Relaxed crystal structures

CaSn2O5 (Cmcm), relaxed in HSE06:
{"group": "Cmcm", "cell": {"a": 3.933, "b": 10.755, "c": 10.722}, "sites": [["Ca", "4c", 0, 0.1923, 0.25], ["Sn", "8f", 0, 0.1319, 0.5631], ["O", "4c", 0, 0.8036, 0.25], ["O", "8f", 0, 0.0474, 0.108], ["O", "8f", 0, 0.3069, 0.0525]]}

Ca7CdSn16O40 (Fmm2), relaxed in HSE06:
{"group": "Fmm2", "cell": {"a": 7.858, "b": 21.445, "c": 21.497}, "sites": [["Ca", "4a", 0, 0, 0], ["Ca", "8b", 0.25, 0.25, 0.0584], ["Ca", "8c", 0, 0.2497, 0.3084], ["Ca", "8d", 0.2497, 0, 0.7505], ["Cd", "4a", 0, 0, 0.4994], ["Sn", "8c", 0, 0.0931, 0.3389], ["Sn", "8c", 0, 0.0935, 0.8383], ["Sn", "8c", 0, 0.1565, 0.4711], ["Sn", "8c", 0, 0.1566, 0.9703], ["Sn", "16e", 0.2495, 0.0934, 0.5882], ["Sn", "16e", 0.2497, 0.1565, 0.2203], ["O", "4a", 0, 0, 0.3066], ["O", "4a", 0, 0, 0.8061], ["O", "8b", 0.25, 0.25, 0.2526], ["O", "8c", 0, 0.0711, 0.4291], ["O", "8c", 0, 0.0711, 0.9279], ["O", "8c", 0, 0.0976, 0.0579], ["O", "8c", 0, 0.1005, 0.5584], ["O", "8c", 0, 0.1511, 0.2511], ["O", "8c", 0, 0.1512, 0.751], ["O", "8c", 0, 0.1784, 0.3811], ["O", "8c", 0, 0.1792, 0.8806], ["O", "8c", 0, 0.2499, 0.5027], ["O", "8d", 0.2454, 0, 0.5553], ["O", "16e", 0.248, 0.1789, 0.1307], ["O", "16e", 0.2494, 0.0708, 0.6779], ["O", "16e", 0.2491, 0.1514, 0.0011], ["O", "16e", 0.2497, 0.0986, 0.3079]]}

BaCa7Sn16O40 (Fmm2), relaxed in HSE06:
{"group": "Fmm2", "cell": {"a": 7.807, "b": 21.65, "c": 21.786}, "sites": [["Ba", "4a", 0, 0, 0], ["Ca", "4a", 0, 0, 0.4953], ["Ca", "8b", 0.25, 0.25, 0.4388], ["Ca", "8c", 0, 0.2472, 0.6898], ["Ca", "8d", 0.2492, 0, 0.2475], ["Sn", "8c", 0, 0.0924, 0.6578], ["Sn", "8c", 0, 0.0968, 0.1626], ["Sn", "8c", 0, 0.1555, 0.5275], ["Sn", "8c", 0, 0.1613, 0.0308], ["Sn", "16e", 0.2488, 0.0946, 0.4068], ["Sn", "16e", 0.2493, 0.1576, 0.7777], ["O", "4a", 0, 0, 0.1913], ["O", "4a", 0, 0, 0.6901], ["O", "8b", 0.25, 0.25, 0.2458], ["O", "8c", 0, 0.0701, 0.5687], ["O", "8c", 0, 0.078, 0.0746], ["O", "8c", 0, 0.1005, 0.4408], ["O", "8c", 0, 0.1041, 0.9346], ["O", "8c", 0, 0.1525, 0.2462], ["O", "8c", 0, 0.1525, 0.7474], ["O", "8c", 0, 0.1771, 0.6167], ["O", "8c", 0, 0.1831, 0.1194], ["O", "8c", 0, 0.2483, 0.4961], ["O", "8d", 0.2346, 0, 0.4335], ["O", "16e", 0.2406, 0.1798, 0.3664], ["O", "16e", 0.247, 0.1518, 0.9974], ["O", "16e", 0.2477, 0.0991, 0.6908], ["O", "16e", 0.2496, 0.0726, 0.318]]}

Ca7ZnSn16O40 (Fmm2), relaxed in HSE06:
{"group": "Fmm2", "cell": {"a": 7.844, "b": 21.384, "c": 21.42}, "sites": [["Ca", "4a", 0, 0, 0], ["Ca", "8b", 0.25, 0.25, 0.06], ["Ca", "8c", 0, 0.2484, 0.3097], ["Ca", "8d", 0.2497, 0, 0.7518], ["Zn", "4a", 0, 0, 0.4966], ["Sn", "8c", 0, 0.0915, 0.3425], ["Sn", "8c", 0, 0.0938, 0.8388], ["Sn", "8c", 0, 0.1554, 0.4742], ["Sn", "8c", 0, 0.157, 0.9709], ["Sn", "16e", 0.2482, 0.0923, 0.5884], ["Sn", "16e", 0.2486, 0.156, 0.2212], ["O", "4a", 0, 0, 0.309], ["O", "4a", 0, 0, 0.8069], ["O", "8b", 0.25, 0.25, 0.2538], ["O", "8c", 0, 0.068, 0.4342], ["O", "8c", 0, 0.0715, 0.9285], ["O", "8c", 0, 0.0936, 0.0595], ["O", "8c", 0, 0.1039, 0.5605], ["O", "8c", 0, 0.1504, 0.2526], ["O", "8c", 0, 0.1509, 0.752], ["O", "8c", 0, 0.1765, 0.3837], ["O", "8c", 0, 0.1799, 0.8812], ["O", "8c", 0, 0.2494, 0.504], ["O", "8d", 0.2254, 0, 0.5506], ["O", "16e", 0.2427, 0.1783, 0.1315], ["O", "16e", 0.2464, 0.1511, 0.0023], ["O", "16e", 0.2471, 0.0699, 0.6785], ["O", "16e", 0.2485, 0.0981, 0.3097]]}

SrCa7Sn16O40 (Fmm2), relaxed in HSE06:
{"group": "Fmm2", "cell": {"a": 7.857, "b": 21.53, "c": 21.599}, "sites": [["Sr", "4a", 0, 0, 0], ["Ca", "4a", 0, 0, 0.4988], ["Ca", "8b", 0.25, 0.25, 0.4418], ["Ca", "8c", 0, 0.2489, 0.6921], ["Ca", "8d", 0.2497, 0, 0.2498], ["Sn", "8c", 0, 0.0931, 0.6613], ["Sn", "8c", 0, 0.095, 0.1633], ["Sn", "8c", 0, 0.1561, 0.5299], ["Sn", "8c", 0, 0.1584, 0.0311], ["Sn", "16e", 0.2492, 0.0942, 0.4108], ["Sn", "16e", 0.2496, 0.157, 0.7798], ["O", "4a", 0, 0, 0.1941], ["O", "4a", 0, 0, 0.6936], ["O", "8b", 0.25, 0.25, 0.2477], ["O", "8c", 0, 0.0706, 0.5718], ["O", "8c", 0, 0.074, 0.0745], ["O", "8c", 0, 0.0997, 0.4427], ["O", "8c", 0, 0.1014, 0.9405], ["O", "8c", 0, 0.1517, 0.249], ["O", "8c", 0, 0.1518, 0.7494], ["O", "8c", 0, 0.1782, 0.6194], ["O", "8c", 0, 0.1808, 0.1205], ["O", "8c", 0, 0.2494, 0.4979], ["O", "8d", 0.2421, 0, 0.4402], ["O", "16e", 0.246, 0.1795, 0.3691], ["O", "16e", 0.2491, 0.0989, 0.6928], ["O", "16e", 0.2491, 0.1515, 0.9995], ["O", "16e", 0.2496, 0.0717, 0.8215]]}

Ca8Sn15GeO40 (Cm), relaxed in HSE06:
{"group": "Cm", "cell": {"a": 21.424, "b": 7.779, "c": 15.161, "beta": 134.67}, "sites": [["Ca", "2a", 0, 0, 0], ["Ca", "2a", 0.0594, 0, 0.6141], ["Ca", "2a", 0.4998, 0, 0.9997], ["Ca", "2a", 0.5588, 0, 0.6184], ["Ca", "4b", 0.2497, 0.2444, 0.5031], ["Ca", "4b", 0.3083, 0.2471, 0.1159], ["Sn", "2a", 0.1259, 0, 0.9377], ["Sn", "2a", 0.3114, 0, 0.9338], ["Sn", "2a", 0.4319, 0, 0.6799], ["Sn", "2a", 0.6276, 0, 0.9409], ["Sn", "2a", 0.745, 0, 0.6768], ["Sn", "2a", 0.8135, 0, 0.9396], ["Sn", "2a", 0.9316, 0, 0.6764], ["Sn", "4b", 0.0624, 0.2476, 0.4389], ["Sn", "4b", 0.1822, 0.2496, 0.1785], ["Sn", "4b", 0.3764, 0.249, 0.44], ["Sn", "4b", 0.4952, 0.2479, 0.177], ["Ge", "2a", 0.2538, 0, 0.6874], ["O", "2a", 0.059, 0, 0.7588], ["O", "2a", 0.0808, 0, 0.4824], ["O", "2a", 0.1558, 0, 0.1151], ["O", "2a", 0.2039, 0, 0.7516], ["O", "2a", 0.2499, 0, 0.9976], ["O", "2a", 0.308, 0, 0.6225], ["O", "2a", 0.3552, 0, 0.8477], ["O", "2a", 0.4015, 0, 0.5039], ["O", "2a", 0.4579, 0, 0.1097], ["O", "2a", 0.5009, 0, 0.8589], ["O", "2a", 0.5592, 0, 0.7615], ["O", "2a", 0.6073, 0, 0.5084], ["O", "2a", 0.6563, 0, 0.1159], ["O", "2a", 0.7017, 0, 0.7608], ["O", "2a", 0.753, 0, 0.005], ["O", "2a", 0.8034, 0, 0.6115], ["O", "2a", 0.8569, 0, 0.8551], ["O", "2a", 0.9027, 0, 0.5024], ["O", "2a", 0.9578, 0, 0.1157], ["O", "2a", 0.9988, 0, 0.8552], ["O", "4b", 0.0011, 0.2562, 0.504], ["O", "4b", 0.0565, 0.2495, 0.113], ["O", "4b", 0.1068, 0.2486, 0.3558], ["O", "4b", 0.153, 0.2492, 0.0019], ["O", "4b", 0.2111, 0.226, 0.6201], ["O", "4b", 0.2493, 0.2487, 0.3577], ["O", "4b", 0.3092, 0.2499, 0.2608], ["O", "4b", 0.3485, 0.2486, 0.9987], ["O", "4b", 0.4048, 0.2501, 0.6162], ["O", "4b", 0.451, 0.234, 0.2596]]}

Ca8Sn15SiO40 (Cm), relaxed in HSE06:
{"group": "Cm", "cell": {"a": 21.406, "b": 7.751, "c": 15.141, "beta": 134.61}, "sites": [["Ca", "2a", 0, 0, 0], ["Ca", "2a", 0.0598, 0, 0.6133], ["Ca", "2a", 0.4975, 0, 0.9971], ["Ca", "2a", 0.559, 0, 0.6202], ["Ca", "4b", 0.2493, 0.2405, 0.5044], ["Ca", "4b", 0.3082, 0.2453, 0.1155], ["Sn", "2a", 0.1255, 0, 0.9367], ["Sn", "2a", 0.3094, 0, 0.929], ["Sn", "2a", 0.4311, 0, 0.6812], ["Sn", "2a", 0.6278, 0, 0.9415], ["Sn", "2a", 0.7452, 0, 0.6771], ["Sn", "2a", 0.8135, 0, 0.9397], ["Sn", "2a", 0.9316, 0, 0.6761], ["Sn", "4b", 0.0606, 0.2474, 0.4371], ["Sn", "4b", 0.1821, 0.2497, 0.1791], ["Sn", "4b", 0.3761, 0.2485, 0.4401], ["Sn", "4b", 0.4948, 0.2464, 0.1766], ["Si", "2a", 0.2559, 0, 0.6902], ["O", "2a", 0.0588, 0, 0.7579], ["O", "2a", 0.0614, 0, 0.4629], ["O", "2a", 0.1553, 0, 0.1151], ["O", "2a", 0.2047, 0, 0.7463], ["O", "2a", 0.2485, 0, 0.9941], ["O", "2a", 0.3098, 0, 0.6288], ["O", "2a", 0.3516, 0, 0.8393], ["O", "2a", 0.4006, 0, 0.5048], ["O", "2a", 0.4568, 0, 0.1061], ["O", "2a", 0.5017, 0, 0.8605], ["O", "2a", 0.5585, 0, 0.7618], ["O", "2a", 0.6105, 0, 0.511], ["O", "2a", 0.6558, 0, 0.116], ["O", "2a", 0.7019, 0, 0.7603], ["O", "2a", 0.7532, 0, 0.0051], ["O", "2a", 0.8011, 0, 0.6105], ["O", "2a", 0.8569, 0, 0.8547], ["O", "2a", 0.903, 0, 0.5025], ["O", "2a", 0.9566, 0, 0.1158], ["O", "2a", 0.9985, 0, 0.8548], ["O", "4b", 0.0009, 0.2606, 0.5045], ["O", "4b", 0.056, 0.2496, 0.1127], ["O", "4b", 0.1063, 0.2453, 0.3557], ["O", "4b", 0.1532, 0.2488, 0.0022], ["O", "4b", 0.2112, 0.2055, 0.6201], ["O", "4b", 0.2491, 0.2488, 0.3584], ["O", "4b", 0.3089, 0.2496, 0.2607], ["O", "4b", 0.3475, 0.2477, 0.9963], ["O", "4b", 0.4038, 0.2507, 0.6165], ["O", "4b", 0.4503, 0.222, 0.258]]}

Ca8TiSn15O40 (Cm), relaxed in HSE06:
{"group": "Cm", "cell": {"a": 21.433, "b": 7.835, "c": 15.152, "beta": 134.94}, "sites": [["Ca", "2a", 0, 0, 0], ["Ca", "2a", 0.0595, 0, 0.6161], ["Ca", "2a", 0.4975, 0, 0.9971], ["Ca", "2a", 0.5579, 0, 0.616], ["Ca", "4b", 0.2514, 0.2461, 0.5038], ["Ca", "4b", 0.3088, 0.2495, 0.1167], ["Ti", "2a", 0.2462, 0, 0.6785], ["Sn", "2a", 0.1267, 0, 0.9401], ["Sn", "2a", 0.3123, 0, 0.9378], ["Sn", "2a", 0.4314, 0, 0.6773], ["Sn", "2a", 0.6272, 0, 0.9407], ["Sn", "2a", 0.7443, 0, 0.6752], ["Sn", "2a", 0.8134, 0, 0.9393], ["Sn", "2a", 0.9318, 0, 0.676], ["Sn", "4b", 0.0653, 0.2478, 0.4421], ["Sn", "4b", 0.1817, 0.2503, 0.1771], ["Sn", "4b", 0.3769, 0.2499, 0.4405], ["Sn", "4b", 0.4953, 0.2495, 0.1769], ["O", "2a", 0.0601, 0, 0.7608], ["O", "2a", 0.0998, 0, 0.5028], ["O", "2a", 0.156, 0, 0.1154], ["O", "2a", 0.2037, 0, 0.7565], ["O", "2a", 0.2519, 0, 0.0028], ["O", "2a", 0.3087, 0, 0.6193], ["O", "2a", 0.3503, 0, 0.8427], ["O", "2a", 0.4021, 0, 0.5018], ["O", "2a", 0.4576, 0, 0.1117], ["O", "2a", 0.5, 0, 0.8573], ["O", "2a", 0.5593, 0, 0.7609], ["O", "2a", 0.6025, 0, 0.5037], ["O", "2a", 0.6555, 0, 0.115], ["O", "2a", 0.7012, 0, 0.7601], ["O", "2a", 0.7531, 0, 0.0051], ["O", "2a", 0.8055, 0, 0.6115], ["O", "2a", 0.8568, 0, 0.8551], ["O", "2a", 0.9027, 0, 0.5018], ["O", "2a", 0.9583, 0, 0.115], ["O", "2a", 0.999, 0, 0.8555], ["O", "4b", 0.0025, 0.2509, 0.5046], ["O", "4b", 0.0553, 0.2508, 0.111], ["O", "4b", 0.1078, 0.249, 0.3563], ["O", "4b", 0.1528, 0.2498, 0.0021], ["O", "4b", 0.2113, 0.2412, 0.6192], ["O", "4b", 0.2491, 0.2491, 0.3569], ["O", "4b", 0.3093, 0.2509, 0.2608], ["O", "4b", 0.349, 0.2488, 0.9993], ["O", "4b", 0.4065, 0.2503, 0.6156], ["O", "4b", 0.4524, 0.247, 0.2617]]}

Ca8HfSn15O40 (Cm), relaxed in HSE06:
{"group": "Cm", "cell": {"a": 21.484, "b": 7.865, "c": 15.191, "beta": 134.92}, "sites": [["Ca", "2a", 0, 0, 0], ["Ca", "2a", 0.0577, 0, 0.6156], ["Ca", "2a", 0.4992, 0, 0.998], ["Ca", "2a", 0.5576, 0, 0.6152], ["Ca", "4b", 0.2495, 0.2509, 0.4993], ["Ca", "4b", 0.3082, 0.25, 0.1151], ["Hf", "2a", 0.6267, 0, 0.9386], ["Sn", "2a", 0.1271, 0, 0.9411], ["Sn", "2a", 0.2437, 0, 0.6747], ["Sn", "2a", 0.3134, 0, 0.9392], ["Sn", "2a", 0.4293, 0, 0.6731], ["Sn", "2a", 0.7442, 0, 0.6753], ["Sn", "2a", 0.8141, 0, 0.9396], ["Sn", "2a", 0.9317, 0, 0.6763], ["Sn", "4b", 0.0631, 0.2501, 0.4392], ["Sn", "4b", 0.181, 0.2505, 0.1758], ["Sn", "4b", 0.3761, 0.2505, 0.4389], ["Sn", "4b", 0.4944, 0.2496, 0.1753], ["O", "2a", 0.0595, 0, 0.7611], ["O", "2a", 0.0988, 0, 0.5005], ["O", "2a", 0.156, 0, 0.1156], ["O", "2a", 0.201, 0, 0.76], ["O", "2a", 0.2524, 0, 0.0041], ["O", "2a", 0.3041, 0, 0.6091], ["O", "2a", 0.3559, 0, 0.8537], ["O", "2a", 0.4008, 0, 0.4994], ["O", "2a", 0.459, 0, 0.1143], ["O", "2a", 0.4976, 0, 0.8525], ["O", "2a", 0.5577, 0, 0.7593], ["O", "2a", 0.5988, 0, 0.5003], ["O", "2a", 0.6539, 0, 0.1132], ["O", "2a", 0.7013, 0, 0.76], ["O", "2a", 0.7524, 0, 0.0007], ["O", "2a", 0.806, 0, 0.6117], ["O", "2a", 0.8566, 0, 0.8544], ["O", "2a", 0.902, 0, 0.5011], ["O", "2a", 0.9587, 0, 0.1143], ["O", "2a", 0.9992, 0, 0.8558], ["O", "4b", 0.0018, 0.2501, 0.5036], ["O", "4b", 0.0553, 0.25, 0.1107], ["O", "4b", 0.1063, 0.2501, 0.3546], ["O", "4b", 0.1525, 0.2496, 0.0011], ["O", "4b", 0.2081, 0.2502, 0.6138], ["O", "4b", 0.2487, 0.2505, 0.3552], ["O", "4b", 0.3085, 0.2526, 0.2593], ["O", "4b", 0.3497, 0.2492, 0.0006], ["O", "4b", 0.4057, 0.2503, 0.6141], ["O", "4b", 0.4512, 0.2499, 0.26]]}

BaCa7Sn16O40 (Cm), no spin, relaxed in HSE06:
{"group": "Cm", "cell": {"a": 7.892, "b": 21.442, "c": 11.524, "beta": 110.97}, "sites": [["Ba", "2a", 0.2399, 0, 0.1046], ["Ca", "2a", 0.5561, 0, 0.995], ["Ca", "4b", 0.6854, 0.2505, 0.879], ["Ca", "4b", 0.6831, 0.2488, 0.3773], ["Ca", "2a", 0.4958, 0, 0.4932], ["Ca", "2a", 0.9999, 0, 0.4946], ["Sn", "4b", 0.658, 0.0941, 0.3199], ["Sn", "4b", 0.1515, 0.0973, 0.3218], ["Sn", "4b", 0.5306, 0.1559, 0.0523], ["Sn", "4b", 0.0246, 0.1567, 0.0526], ["Sn", "4b", 0.6709, 0.0924, 0.8167], ["Sn", "4b", 0.1654, 0.0919, 0.8203], ["Sn", "4b", 0.0272, 0.1567, 0.5573], ["Sn", "4b", 0.527, 0.1575, 0.5554], ["O", "2a", 0.1884, 0, 0.3782], ["O", "2a", 0.6894, 0, 0.382], ["O", "4b", 0.4918, 0.2506, 0.4899], ["O", "4b", 0.556, 0.069, 0.1399], ["O", "4b", 0.0351, 0.0737, 0.1435], ["O", "4b", 0.4497, 0.0981, 0.8815], ["O", "4b", 0.9467, 0.1044, 0.8778], ["O", "4b", 0.2451, 0.1519, 0.4927], ["O", "4b", 0.7431, 0.1519, 0.4932], ["O", "4b", 0.6282, 0.1778, 0.2323], ["O", "4b", 0.1272, 0.1812, 0.2325], ["O", "4b", 0.4939, 0.2496, 0.9894], ["O", "2a", 0.7012, 0, 0.8675], ["O", "2a", 0.2191, 0, 0.8814], ["O", "4b", 0.6209, 0.1793, 0.7342], ["O", "4b", 0.1337, 0.1783, 0.7359], ["O", "4b", 0.2527, 0.1483, 0.9994], ["O", "4b", 0.7469, 0.1525, 0.9927], ["O", "4b", 0.9379, 0.0996, 0.3841], ["O", "4b", 0.4339, 0.0979, 0.3738], ["O", "4b", 0.5676, 0.0721, 0.6352], ["O", "4b", 0.0635, 0.071, 0.6395]]}
